Trigonal NiZnSn2O6 from first principles

NiZnSn2O6 was modelled from FeZnSn2O6 (R3; itself a constructed crystal) by replacing Fe by Ni.

Our DFT code relaxed the cell in PBEsol, with our DFT code's soft PAW datasets, plane waves to 420 eV, Gaussian smearing of 0.1 eV. A copy was also relaxed with the hybrid HSE06 (our DFT code), the machine-learned potential SevenNet-l3i5 and r2SCAN (our DFT code).

Computing times, on virtual CPUs of a shared AMD EPYC server
Method | k-points | One run
PBEsol (our DFT code) | 7×7×7 | 81 s on 1 CPU
r2SCAN (our DFT code) | 7×7×7 | 78 s on 1 CPU
HSE06 (our DFT code) | 7×7×7 | 86 s on 8 CPUs
HSE06 (VASP) | 4×4×4 | not given
SevenNet-l3i5 | n/a | under 1 s on 1 CPU
PBEsol+DMFT (w2dynamics) | 8×8×8 | not given
One run is the wall time to compute the 10-atom cell from scratch, at fixed geometry with those k-points, plus any analysis of its bands, orbitals and charges, which differs between methods. DMFT's k-points and times are for primitive cells, which can have fewer atoms, and one run covers its bands and all the iterations of its loop.

Bulk NiZnSn2O6 was computed with parallel spins. At its relaxed geometry under PBEsol, the lower of two antiparallel starts ends within 15 meV per magnetic atom, so the true order is left open.

The crystal is trigonal, R3 (No. 146, hexagonal axes), with a = 5.282 Å, c = 13.902 Å. Its sites are O 9b (0.0325, 0.6596, 0.0491), 9b (0.3609, 0.0313, 0.2152); Ni 3a (0, 0, 0.2803); Zn 3a (0, 0, 0.9974); Sn 3a (0, 0, 0.4882), 3a (0, 0, 0.7817). Zn has 6 O at 2.02 to 2.27 Å; Ni has 6 O at 2.04 to 2.12 Å; Sn has 6 O at 2.04 to 2.15 Å.

At 0 K, PBEsol finds no imaginary vibration at the zone centre.

Property | PBEsol | HSE06 | SevenNet-l3i5 | r2SCAN
Band gap (eV) | 0.45 | 3.21 | n/a | 1.68
Formation energy (eV/atom) | −1.402 | −1.561 | n/a | −1.622
Spin moment per atom (μB) | 0.20 | 0.20 | n/a | 0.20
Volume per atom (Å³) | 11.19 | 11.25 | 11.72 | 11.24
Bulk modulus (GPa) | 172 | n/a | 148 | n/a
Harmonic-mean electron mass (m_e) | 0.217 | 0.261 | n/a | 0.249

In PBEsol the valence edge is mainly Ni d; the conduction edge is mainly Sn s and O s. Dynamical mean-field theory (PBEsol+DMFT in w2dynamics; U = 8.9 eV and J = 0.93 eV on Ni d; a static U of 8 eV on O p) describes the paramagnet at 600 K. Such results depend on U and J, and a gap is typically 0.6 eV off. The paramagnet is an insulator, whose gap is set by a wide band with few states. It has a gap of about 2.8 eV and unscreened d moments of up to 1.9 μB.